Relaxed structures from a DFT study of the 180° domain wall on (10-10) in wurtzite Al0.250In0.750N

They can include metastable forms and reference structures, such as a clean host or a free molecule. Learned potentials proposed many of the starting structures, and made any amorphous part.

The alloy with the wall at one place (27 Al, 81 In and 108 N atoms), relaxed in r2SCAN+rVV10:
216
Lattice="11.0666 0 -0.007 0 10.2616 -0.0099 -0.0176 1.6862 26.752" pbc="T T T"
N 8.55 9.296 0.834
N 8.494 5.746 0.896
In 5.372 2.447 1.038
Al 5.174 9.338 1.022
In 10.714 9.353 0.99
N 3.211 2.514 1.054
Al 10.603 2.511 1.072
N 3.028 5.896 1.053
In 5.253 5.897 1.073
In 10.7 5.852 1.055
N 3.239 9.302 1.082
N 8.674 2.622 1.194
N 5.798 0.582 1.95
In 7.938 0.736 1.936
N 0.26 0.943 1.856
In 7.962 7.567 1.922
N 5.812 7.784 1.89
In 2.417 0.792 1.974
In 2.321 4.153 2.024
N 6.137 4.185 1.994
Al 8.033 4.237 1.97
N 0.16 4.025 2.062
N 0.214 7.623 2.14
In 2.391 7.629 2.083
N 8.677 4.374 3.814
In 10.736 0.781 3.918
In 5.261 4.217 3.95
Al 10.61 4.235 3.865
Al 10.635 7.539 3.93
In 5.147 0.732 3.984
N 8.602 0.736 3.955
N 3.131 4.21 4.016
N 8.716 7.45 3.987
In 5.242 7.607 3.954
N 2.979 0.757 4.071
N 3.117 7.585 4.1
N 0.168 5.871 4.683
N 0.185 2.696 4.819
N 0.196 9.122 4.828
In 8.002 2.568 4.877
N 6.117 5.911 4.942
Al 8.039 5.88 4.859
N 5.848 2.471 4.988
In 2.306 5.873 5.048
In 8 9.244 4.989
In 2.347 2.536 5.067
In 2.347 9.273 5.128
N 5.85 9.304 5.053
N 8.584 5.844 6.697
In 10.731 5.866 6.809
N 8.643 2.49 6.909
In 10.771 2.513 6.905
In 5.11 5.886 6.877
In 10.783 9.282 6.935
In 5.065 2.49 6.978
In 5.054 9.296 7.028
N 8.654 9.316 7.025
N 2.889 2.5 7.191
N 2.927 5.859 7.157
N 2.88 9.301 7.284
N 0.474 0.776 7.893
N 0.469 4.221 7.929
In 7.92 4.195 7.937
N 0.474 7.534 7.891
In 7.922 7.52 7.884
Al 2.358 0.814 8.039
N 5.788 0.77 7.971
In 7.91 0.809 7.971
Al 2.359 4.193 8.048
N 5.787 4.216 7.991
Al 2.355 7.519 8.032
N 5.798 7.555 7.98
In 10.696 0.813 9.876
N 2.92 0.964 9.867
N 2.865 4.165 9.924
In 10.753 4.167 9.923
N 2.881 7.381 9.871
N 8.609 7.5 9.914
In 10.766 7.529 9.891
In 5.094 0.82 9.972
N 8.542 0.952 10.042
N 8.582 4.041 9.991
In 5.057 4.198 9.994
In 5.046 7.526 9.963
In 2.384 9.314 10.809
In 7.889 9.312 10.836
N 0.469 2.451 10.934
Al 2.343 2.53 10.854
N 6.011 2.506 10.891
Al 7.904 2.517 10.915
Al 2.393 5.792 10.888
N 0.501 5.861 10.949
N 0.249 9.322 10.89
N 5.737 9.288 10.924
In 7.854 5.807 10.989
N 5.719 5.897 11.151
N 2.965 2.603 12.684
N 3.154 5.694 12.717
In 5.133 2.526 12.85
N 8.466 2.65 12.76
In 10.642 2.488 12.879
Al 5.102 5.85 12.941
In 10.685 5.833 12.892
N 3.006 9.303 12.857
N 8.522 9.252 12.86
In 10.665 9.315 12.912
N 8.562 5.712 13.019
In 5.15 9.208 12.986
N 0.543 4.15 13.739
Al 2.433 4.163 13.661
N 5.917 4.322 13.685
Al 7.839 4.155 13.762
In 2.42 7.459 13.768
N 5.786 11.038 13.835
In 2.322 11.101 13.79
In 7.988 11.073 13.798
In 7.909 7.531 13.912
N 0.236 7.574 13.883
N 5.662 7.365 14.014
N 0.101 11.037 14.07
N 2.675 4.135 15.578
N 8.051 4.07 15.656
In 0.434 4.102 15.844
In 5.829 4.176 15.81
N 2.393 7.519 15.896
Al 5.918 7.561 15.928
N 8.063 10.826 15.935
In 5.887 10.914 15.944
N 2.239 10.99 15.933
In 0.245 7.656 16.007
Al 0.314 10.97 15.971
N 7.878 7.769 16.078
N 10.856 2.308 16.812
In 8.698 2.384 16.819
In 3.088 2.451 16.843
In 3.19 5.818 16.807
In 8.579 5.834 16.777
N 5.345 5.998 16.794
N 5.203 9.086 16.768
In 3.072 9.264 16.827
N 5.237 2.437 16.872
N 10.725 5.793 16.858
Al 8.692 9.343 16.884
N 10.639 9.473 16.975
N 8.144 9.458 18.724
N 7.975 5.794 18.839
Al 0.256 9.341 18.824
N 2.163 9.294 18.781
In 5.989 9.273 18.771
N 8.109 2.254 18.916
In 0.336 2.366 18.902
In 5.926 2.418 18.892
N 2.485 2.578 18.909
N 2.565 5.68 18.894
In 0.402 5.817 18.867
In 5.825 5.813 18.878
In 8.674 7.617 19.74
N 10.828 7.709 19.661
Al 3.088 4.11 19.831
In 3.05 7.605 19.783
N 5.195 7.608 19.807
N 5.146 10.933 19.808
Al 8.741 10.932 19.795
In 3.017 10.96 19.828
N 5.003 4.09 19.881
In 8.688 4.083 19.882
N 10.699 10.827 19.911
N 10.813 4.12 19.979
N 2.34 4.092 21.6
N 8.022 10.938 21.571
Al 0.414 4.068 21.739
In 0.363 7.608 21.739
Al 0.35 10.955 21.738
In 5.808 7.605 21.838
N 7.974 7.574 21.772
In 5.876 10.959 21.814
In 5.816 4.065 21.88
N 7.94 4.092 21.876
N 2.507 7.734 21.863
N 2.281 10.809 21.857
N 10.907 2.405 22.549
N 10.882 5.666 22.636
N 10.774 9.434 22.644
In 3.062 2.367 22.73
In 3.024 5.834 22.698
In 8.715 2.335 22.77
N 5.16 5.838 22.802
In 8.712 5.844 22.779
Al 3.066 9.301 22.762
In 8.659 9.296 22.813
N 4.99 9.313 22.857
N 5.237 2.347 23.043
N 2.463 9.304 24.566
N 2.388 2.428 24.746
In 0.277 2.467 24.726
N 2.389 5.814 24.732
In 0.321 9.31 24.69
N 7.888 2.213 24.819
Al 5.951 2.343 24.834
In 0.259 5.799 24.782
In 5.942 5.847 24.774
N 8.092 6.015 24.839
In 5.909 9.343 24.84
N 8.083 9.251 24.934
N 5.425 3.963 25.645
N 10.533 10.997 25.606
In 3.184 4.118 25.686
In 3.046 7.581 25.662
N 5.2 7.564 25.722
Al 8.662 7.583 25.746
N 10.583 7.594 25.654
Al 8.623 10.927 25.706
In 3.154 10.978 25.686
In 8.505 4.107 25.781
N 10.704 4.119 25.922
N 5.336 11.14 25.873

The alloy with the wall at one place (27 Al, 81 In and 108 N atoms), relaxed in r2SCAN+rVV10:
216
Lattice="11.0666 0 0 0 10.2616 0 -0.1183 1.6506 26.7524" pbc="T T T"
N 2.927 9.284 0.672
N 8.411 9.26 0.811
In 5.158 9.328 0.931
Al 5.222 2.456 1.028
N 3.092 5.912 0.966
In 10.631 9.272 1.003
N 3.281 2.497 1.054
N 8.662 5.712 1.144
In 5.257 5.799 1.053
Al 10.595 5.862 1.137
N 8.541 2.603 1.183
In 10.691 2.555 1.197
In 2.452 0.716 1.903
In 7.844 0.746 1.937
N 5.691 0.875 1.935
N 6.038 3.984 1.882
In 2.33 4.206 1.915
In 2.312 7.626 1.898
N 0.315 0.719 1.998
Al 7.959 4.175 2.015
N 0.144 7.451 1.955
In 7.94 7.537 2.01
N 5.796 7.612 2.004
N 0.18 4.396 2.157
N 8.583 0.687 3.946
N 3.127 4.208 3.894
In 5.256 4.171 3.91
N 8.617 4.333 3.865
N 2.902 0.574 4.04
In 5.078 0.713 3.999
In 10.725 0.713 4.028
Al 10.576 4.263 3.961
In 5.09 7.549 4.017
In 10.683 7.538 4.046
N 2.9 7.722 4.012
N 8.54 7.426 4.067
N 0.176 2.664 4.761
In 2.343 2.498 4.885
In 7.954 2.516 4.887
In 2.291 5.848 4.944
Al 7.982 5.84 4.929
Al 2.308 9.273 4.949
N 5.804 2.44 4.989
N 0.141 5.707 5.032
N 6.055 5.864 4.984
In 7.925 9.231 5.011
N 5.814 9.263 5.009
N 0.385 9.259 5.136
N 8.72 5.832 6.733
N 2.994 9.246 6.711
Al 10.63 5.868 6.838
N 8.651 2.474 6.898
In 10.767 2.496 6.863
Al 10.682 9.223 6.906
In 5.081 2.496 7.001
N 2.89 2.637 6.986
N 3.022 5.703 6.967
In 5.174 5.851 6.981
In 5.122 9.216 7.024
N 8.79 9.249 6.978
N 0.324 4.369 7.741
N 0.062 7.533 7.695
N 0.166 0.567 7.773
In 2.36 0.715 7.784
Al 2.26 4.217 7.844
In 2.281 7.533 7.767
N 5.832 0.73 7.888
In 8.045 0.743 7.91
In 8.043 7.499 7.938
N 5.914 4.162 7.975
In 8.071 4.185 7.965
N 5.824 7.534 8.135
N 2.389 4.198 9.73
In 0.189 0.713 9.948
N 2.384 0.716 9.905
In 0.169 4.218 9.9
In 0.123 7.579 9.927
N 2.287 7.569 9.881
In 5.831 0.709 9.998
Al 5.955 7.525 10.033
N 8.041 0.908 10.06
In 5.902 4.214 10.081
N 7.891 7.418 10.134
N 8.106 4.143 10.182
In 3.013 2.496 10.841
In 3.142 5.88 10.812
N 5.238 9.09 10.829
N 5.137 2.454 10.943
N 10.539 2.474 10.909
In 3.047 9.243 10.908
Al 8.648 2.463 10.964
Al 8.537 5.824 10.991
N 10.424 5.879 10.951
N 5.296 6.04 11.022
In 8.577 9.315 11.006
N 10.719 9.29 11.136
N 8.141 2.276 12.819
N 7.808 5.848 12.765
N 2.398 5.853 12.817
Al 5.876 5.896 12.844
In 0.207 2.41 12.947
In 5.943 2.438 12.901
N 2.342 2.481 12.867
In 0.282 5.884 12.89
In 5.848 9.245 12.89
Al 0.267 9.308 12.947
N 2.185 9.278 12.901
N 7.968 9.48 13.06
N 5.274 4.32 13.742
N 5.233 7.404 13.788
In 8.597 7.582 13.821
N 10.74 7.727 13.787
N 5.091 10.986 13.847
In 8.596 4.133 13.859
In 3.082 4.175 13.92
In 3.063 7.568 13.881
In 2.954 10.998 13.913
Al 8.705 11.014 13.878
N 10.644 10.836 13.96
N 10.74 4.184 14.055
N 8.107 11.189 15.696
Al 0.268 4.101 15.846
In 5.875 4.159 15.814
In 5.831 7.538 15.845
In 0.274 7.591 15.831
Al 0.209 11.021 15.797
In 5.946 11.023 15.797
N 8.007 3.983 15.92
N 2.179 4.143 15.909
N 7.988 7.544 15.864
N 2.414 7.565 15.933
N 2.111 11.012 15.898
N 10.647 2.433 16.628
Al 8.692 2.423 16.736
N 5.084 2.437 16.764
N 10.804 5.695 16.773
N 5.161 9.32 16.795
In 8.623 9.373 16.79
N 10.773 9.462 16.771
In 2.968 2.425 16.922
N 5.129 5.827 16.872
In 8.644 5.788 16.891
In 3.017 9.349 16.926
In 2.998 5.816 16.998
N 8 2.379 18.547
In 0.329 2.414 18.714
In 5.812 2.428 18.764
In 0.394 5.831 18.835
In 0.398 9.322 18.803
N 7.859 9.297 18.779
In 5.723 5.844 18.909
N 7.872 5.857 18.888
In 5.718 9.296 18.856
N 2.5 2.412 19.059
N 2.565 9.318 19.079
N 2.555 5.844 19.178
N 4.98 4.077 19.841
In 8.594 4.065 19.774
N 10.718 4.107 19.801
N 10.713 7.582 19.761
In 8.588 10.989 19.833
N 10.718 11.008 19.84
Al 3.091 4.062 19.922
Al 3.084 7.626 19.933
N 4.967 7.581 19.869
In 8.583 7.616 19.856
Al 3.096 11.018 19.932
N 4.994 11.043 19.858
N 2.573 3.917 21.764
In 0.392 4.083 21.795
In 5.742 4.062 21.841
N 7.891 4.057 21.794
In 0.325 7.631 21.79
In 5.808 7.615 21.842
N 2.494 7.782 21.752
In 0.388 10.971 21.839
N 2.596 11.005 21.81
N 7.969 7.746 21.927
N 7.911 10.813 21.877
In 5.748 11.005 21.868
In 3.034 5.862 22.677
In 8.613 5.852 22.741
Al 3.073 9.359 22.723
Al 3.129 2.356 22.787
N 10.678 2.419 22.826
N 5.162 5.845 22.804
N 10.771 5.854 22.788
N 4.938 9.282 22.801
Al 8.601 9.304 22.814
N 10.503 9.284 22.806
In 8.555 2.337 22.886
N 5.038 2.43 23.043
N 2.434 9.462 24.55
N 2.474 2.266 24.596
N 2.402 5.816 24.723
In 5.847 9.35 24.724
N 8.013 9.409 24.656
In 0.336 2.399 24.826
Al 5.771 2.384 24.831
In 5.815 5.758 24.82
N 7.952 5.818 24.759
In 0.257 9.283 24.806
N 7.69 2.224 24.88
In 0.254 5.855 24.871
Al 3.088 10.984 25.521
In 3.031 7.661 25.589
N 10.409 10.993 25.644
N 4.994 11.107 25.562
In 3.112 4.033 25.653
N 5.221 7.583 25.695
In 8.532 7.601 25.745
Al 8.506 10.955 25.66
In 8.436 4.036 25.795
N 10.651 4.098 25.82
N 5.322 3.932 25.865
N 10.749 7.583 25.999

The alloy with the wall at one place (27 Al, 81 In and 108 N atoms), relaxed in r2SCAN+rVV10:
216
Lattice="11.0666 0 0 0 10.2616 0 -0.1183 1.6506 26.7524" pbc="T T T"
N 2.923 9.283 0.684
N 8.408 9.258 0.817
In 5.156 9.327 0.93
Al 5.218 2.455 1.029
N 3.089 5.912 0.983
In 10.626 9.271 1.018
N 3.277 2.497 1.069
In 5.256 5.798 1.052
N 8.538 2.603 1.188
In 10.687 2.556 1.211
N 8.659 5.711 1.151
Al 10.592 5.861 1.153
In 2.447 0.713 1.918
In 7.842 0.745 1.942
N 5.69 0.873 1.929
N 6.037 3.983 1.877
In 2.329 4.207 1.935
In 2.308 7.627 1.915
N 0.309 0.719 2.016
Al 7.957 4.174 2.021
N 0.14 7.45 1.977
In 7.94 7.537 2.019
N 5.797 7.612 1.998
N 0.178 4.395 2.178
N 8.58 0.684 3.949
N 3.12 4.208 3.919
In 5.251 4.167 3.899
N 8.616 4.331 3.869
In 5.071 0.707 3.986
In 10.719 0.709 4.047
Al 10.571 4.26 3.983
In 5.086 7.55 4.005
N 2.895 7.724 4.031
N 2.895 0.567 4.057
N 8.541 7.425 4.074
In 10.682 7.531 4.072
N 0.157 2.662 4.795
In 2.323 2.491 4.899
In 7.965 2.513 4.896
Al 7.995 5.836 4.937
N 5.811 2.433 4.963
In 2.281 5.853 4.971
N 6.061 5.864 4.962
In 7.936 9.231 5.025
Al 2.297 9.268 4.983
N 5.819 9.262 4.996
N 0.136 5.696 5.072
N 0.374 9.257 5.164
N 8.73 5.825 6.743
N 2.956 9.243 6.751
In 5.043 2.481 6.944
N 8.638 2.471 6.916
In 10.763 2.51 6.904
In 5.135 5.856 6.922
Al 10.654 5.855 6.889
Al 10.69 9.223 6.937
N 2.854 2.617 6.993
N 2.987 5.713 6.988
In 5.085 9.216 6.988
N 8.789 9.251 6.998
N 0.174 0.564 7.833
N 0.125 7.54 7.755
In 2.326 0.712 7.859
N 5.794 0.73 7.879
In 7.941 0.741 7.909
Al 2.308 4.204 7.902
N 5.859 4.16 7.92
In 7.965 4.187 7.949
N 0.36 4.361 7.864
In 2.317 7.533 7.898
In 7.956 7.494 7.916
N 5.791 7.522 8.113
N 3.027 4.152 9.666
N 3.033 0.711 9.872
In 5.187 0.704 9.908
In 10.622 0.728 9.909
In 5.195 4.217 9.918
In 10.605 4.212 9.891
Al 5.199 7.54 9.925
N 3.265 7.601 9.855
In 10.639 7.569 9.894
N 8.474 0.906 9.983
N 8.504 7.378 10.001
N 8.409 4.176 10.103
In 2.373 2.484 10.836
N 5.978 2.457 10.849
In 2.495 5.86 10.841
N 5.796 9.11 10.769
N 0.25 2.477 10.9
Al 7.876 2.466 10.896
Al 7.814 5.849 10.901
N 0.38 5.882 10.893
In 2.343 9.249 10.906
In 7.934 9.283 10.911
N 5.852 6.018 10.968
N 0.166 9.289 11.094
N 8.542 5.858 12.642
N 8.451 2.294 12.718
In 5.212 2.455 12.841
Al 5.19 5.891 12.806
In 5.191 9.224 12.815
N 3.06 2.447 12.881
In 10.607 2.392 12.928
N 3.267 5.852 12.859
In 10.672 5.892 12.87
N 3.082 9.31 12.906
Al 10.618 9.336 12.938
N 8.705 9.458 12.944
In 7.958 4.123 13.724
N 5.766 4.331 13.685
N 5.784 7.408 13.724
In 7.978 7.594 13.732
N 0.188 7.746 13.745
N 6.053 10.951 13.683
Al 7.962 11.026 13.743
In 2.415 4.19 13.911
In 2.417 7.554 13.854
N 0.117 10.85 13.941
In 2.308 10.994 13.883
N 0.175 4.155 13.995
N 8.109 11.193 15.669
In 5.797 4.165 15.823
In 5.912 11.021 15.807
N 7.987 3.979 15.877
Al 0.256 4.095 15.897
In 5.773 7.543 15.853
In 0.148 7.596 15.884
N 7.989 7.563 15.865
Al 0.213 11.035 15.858
N 2.334 7.559 15.996
N 2.116 11.023 16.019
N 2.161 4.144 16.054
N 10.626 2.44 16.638
Al 8.677 2.426 16.692
N 5.077 2.428 16.766
N 10.744 5.683 16.781
N 5.13 9.326 16.792
In 8.589 9.4 16.768
N 10.733 9.483 16.796
N 5.103 5.838 16.886
In 8.59 5.776 16.855
In 2.995 9.33 16.949
In 2.98 2.426 16.983
In 2.98 5.839 17.041
N 7.993 2.384 18.527
In 0.316 2.418 18.729
In 5.817 2.429 18.773
In 0.371 5.832 18.839
In 0.384 9.327 18.82
N 7.838 9.305 18.77
In 5.713 5.847 18.924
N 7.856 5.858 18.875
In 5.701 9.3 18.86
N 2.481 2.413 19.103
N 2.549 9.317 19.106
N 2.53 5.85 19.215
N 4.965 4.076 19.841
In 8.582 4.069 19.764
N 10.704 4.111 19.812
In 8.565 7.62 19.842
N 10.696 7.584 19.767
In 8.574 10.994 19.826
Al 3.074 4.065 19.946
N 4.95 7.586 19.874
N 4.981 11.047 19.862
N 10.703 11.013 19.852
Al 3.065 7.628 19.957
Al 3.081 11.019 19.954
N 2.564 3.921 21.787
In 0.382 4.086 21.806
In 5.732 4.063 21.844
N 7.881 4.059 21.788
In 0.311 7.632 21.796
In 5.799 7.618 21.846
N 2.481 7.784 21.775
In 0.377 10.975 21.849
N 2.585 11.006 21.83
N 7.96 7.748 21.921
N 7.902 10.816 21.875
In 5.74 11.006 21.873
In 3.025 5.865 22.694
In 8.602 5.855 22.74
Al 3.062 9.36 22.74
Al 3.12 2.357 22.802
N 10.668 2.423 22.837
N 5.155 5.847 22.806
N 10.76 5.856 22.799
N 4.929 9.284 22.806
Al 8.592 9.305 22.814
N 10.493 9.286 22.814
In 8.544 2.34 22.886
N 5.031 2.431 23.048
N 2.466 2.267 24.61
N 2.426 9.463 24.565
N 2.393 5.818 24.739
In 5.841 9.35 24.728
N 8.007 9.409 24.659
In 0.328 2.4 24.836
Al 5.765 2.386 24.835
In 5.809 5.759 24.823
N 7.947 5.82 24.763
In 0.249 9.283 24.814
N 7.684 2.226 24.884
In 0.245 5.857 24.881
Al 3.079 10.985 25.533
In 3.02 7.663 25.605
N 4.986 11.107 25.563
In 3.101 4.034 25.667
N 5.211 7.583 25.696
Al 8.502 10.955 25.666
N 10.405 10.993 25.657
In 8.433 4.038 25.8
N 10.647 4.099 25.833
In 8.53 7.602 25.752
N 5.313 3.934 25.867
N 10.746 7.585 26.013

The alloy with the wall at one place (27 Al, 81 In and 108 N atoms), relaxed in r2SCAN+rVV10:
216
Lattice="11.0666 0 0 0 10.2616 0 -0.1183 1.6506 26.7524" pbc="T T T"
N 2.895 9.283 0.676
N 8.381 9.26 0.842
In 5.13 9.326 0.921
Al 5.189 2.456 1.022
In 5.229 5.797 1.039
N 3.062 5.912 0.971
In 10.598 9.271 1.035
N 3.248 2.497 1.061
N 8.513 2.602 1.209
In 10.661 2.555 1.225
N 8.634 5.713 1.17
Al 10.566 5.861 1.165
In 2.426 0.712 1.915
N 5.663 0.874 1.923
N 6.012 3.984 1.872
In 2.307 4.208 1.931
In 2.288 7.626 1.91
N 0.29 0.72 2.025
In 7.815 0.746 1.961
Al 7.933 4.175 2.034
N 0.12 7.449 1.985
In 7.913 7.537 2.037
N 5.77 7.61 1.991
N 0.158 4.396 2.185
N 3.107 4.21 3.911
In 5.238 4.17 3.898
N 8.601 4.331 3.881
In 5.056 0.708 3.985
N 8.567 0.686 3.964
Al 10.557 4.261 3.991
In 5.071 7.55 4.003
N 2.882 7.725 4.023
N 2.881 0.568 4.052
In 10.706 0.711 4.057
N 8.529 7.427 4.088
In 10.669 7.532 4.08
N 0.148 2.663 4.801
In 2.315 2.494 4.894
In 7.955 2.515 4.912
Al 7.984 5.837 4.948
N 5.802 2.435 4.959
In 2.273 5.855 4.967
N 6.051 5.865 4.961
In 7.927 9.233 5.041
Al 2.289 9.269 4.978
N 5.81 9.262 4.99
N 0.128 5.697 5.077
N 0.367 9.258 5.169
N 2.958 9.242 6.741
N 8.728 5.826 6.755
In 5.045 2.483 6.945
N 8.638 2.472 6.931
In 10.762 2.513 6.909
In 5.138 5.858 6.925
Al 10.653 5.857 6.894
Al 10.69 9.224 6.943
N 2.855 2.62 6.985
N 2.99 5.715 6.979
In 5.088 9.218 6.986
N 8.789 9.252 7.012
N 0.178 0.565 7.837
In 2.33 0.712 7.845
N 0.129 7.541 7.76
N 5.805 0.731 7.872
In 7.951 0.742 7.932
Al 2.314 4.207 7.894
N 5.865 4.161 7.921
N 0.365 4.364 7.866
In 2.322 7.534 7.891
In 7.964 7.495 7.936
In 7.971 4.189 7.969
N 5.8 7.527 8.112
N 3.039 4.158 9.653
N 3.048 0.71 9.849
N 3.279 7.603 9.839
In 5.201 0.704 9.899
In 10.635 0.726 9.913
In 5.206 4.217 9.92
In 10.618 4.217 9.892
Al 5.213 7.545 9.922
In 10.652 7.568 9.899
N 8.489 0.907 10.009
N 8.519 7.377 10.023
N 8.425 4.178 10.123
In 2.397 2.483 10.816
N 5.996 2.453 10.845
In 2.512 5.864 10.832
N 5.817 9.115 10.77
N 0.27 2.48 10.895
Al 7.894 2.47 10.927
Al 7.83 5.848 10.932
N 0.392 5.882 10.907
In 2.368 9.252 10.894
In 7.956 9.281 10.944
N 5.869 6.023 10.959
N 0.185 9.288 11.099
N 8.53 5.857 12.688
N 8.46 2.308 12.761
N 3.078 2.444 12.848
In 5.245 2.443 12.832
N 3.285 5.857 12.841
Al 5.212 5.896 12.783
In 5.218 9.248 12.811
In 10.618 2.411 12.909
In 10.66 5.898 12.873
N 3.099 9.316 12.886
Al 10.639 9.326 12.936
N 8.725 9.444 12.979
N 5.811 4.334 13.667
N 5.798 7.414 13.729
N 6.121 10.955 13.75
In 7.954 4.128 13.827
In 2.383 7.559 13.823
In 7.944 7.592 13.808
N 0.227 7.745 13.763
Al 8.024 11.027 13.812
In 2.374 4.188 13.867
N 0.134 10.858 13.95
In 2.281 10.998 13.868
N 0.195 4.163 14.031
In 5.21 4.171 15.712
In 5.253 11.021 15.7
N 8.675 11.179 15.676
In 5.143 7.541 15.755
N 8.623 7.554 15.835
In 10.762 7.594 15.847
N 3.135 11.029 15.822
Al 10.617 11.052 15.778
N 8.738 4 15.884
N 3.101 4.139 15.876
Al 10.661 4.083 15.851
N 2.983 7.562 15.888
N 0.179 2.417 16.606
N 6.089 2.47 16.602
Al 7.999 2.427 16.691
N 0.23 5.67 16.737
N 5.805 9.282 16.721
In 7.994 9.383 16.732
N 0.208 9.515 16.725
In 7.996 5.796 16.845
N 5.815 5.852 16.793
In 2.392 2.431 16.866
In 2.455 9.348 16.89
In 2.456 5.819 16.962
N 7.988 2.382 18.626
In 5.759 2.429 18.724
In 0.184 2.411 18.794
In 5.633 9.288 18.84
In 0.24 5.829 18.898
In 5.611 5.85 18.901
In 0.247 9.327 18.868
N 7.821 9.299 18.855
N 7.804 5.857 18.977
N 2.414 2.411 19.052
N 2.475 9.316 19.082
N 2.467 5.847 19.18
N 4.901 4.061 19.799
In 8.517 4.072 19.821
N 10.631 7.583 19.817
N 4.921 11.053 19.814
Al 3.01 4.056 19.897
N 10.635 4.108 19.867
Al 2.996 7.627 19.921
N 4.879 7.587 19.857
In 8.506 7.614 19.9
Al 3.019 11.021 19.905
In 8.511 10.99 19.885
N 10.635 11.007 19.911
N 2.521 3.916 21.758
In 0.344 4.083 21.844
In 5.674 4.058 21.817
N 7.819 4.054 21.84
In 0.268 7.633 21.835
In 5.745 7.615 21.831
N 2.432 7.782 21.755
N 2.545 11.007 21.804
In 5.68 11.008 21.846
N 7.837 10.813 21.924
In 0.342 10.971 21.89
N 7.901 7.747 21.974
In 2.979 5.862 22.675
Al 3.018 9.359 22.72
Al 3.078 2.356 22.785
N 5.106 5.841 22.788
In 8.55 5.851 22.77
N 10.709 5.854 22.821
N 4.882 9.286 22.788
N 10.443 9.286 22.841
In 8.494 2.336 22.917
N 10.62 2.419 22.862
Al 8.539 9.305 22.85
N 4.986 2.43 23.034
N 2.426 2.267 24.598
N 2.386 9.463 24.552
N 2.354 5.816 24.725
In 5.801 9.351 24.712
N 7.965 9.41 24.692
Al 5.725 2.385 24.828
In 5.767 5.756 24.806
N 7.904 5.819 24.793
In 0.211 9.283 24.835
N 7.642 2.224 24.913
In 0.29 2.399 24.856
In 0.207 5.855 24.898
Al 3.044 10.985 25.522
In 2.985 7.661 25.593
N 4.947 11.105 25.553
In 3.066 4.034 25.659
N 5.172 7.582 25.68
Al 8.463 10.955 25.692
N 10.367 10.993 25.675
In 8.392 4.036 25.823
N 10.61 4.099 25.848
In 8.489 7.601 25.774
N 5.274 3.934 25.857
N 10.71 7.584 26.026
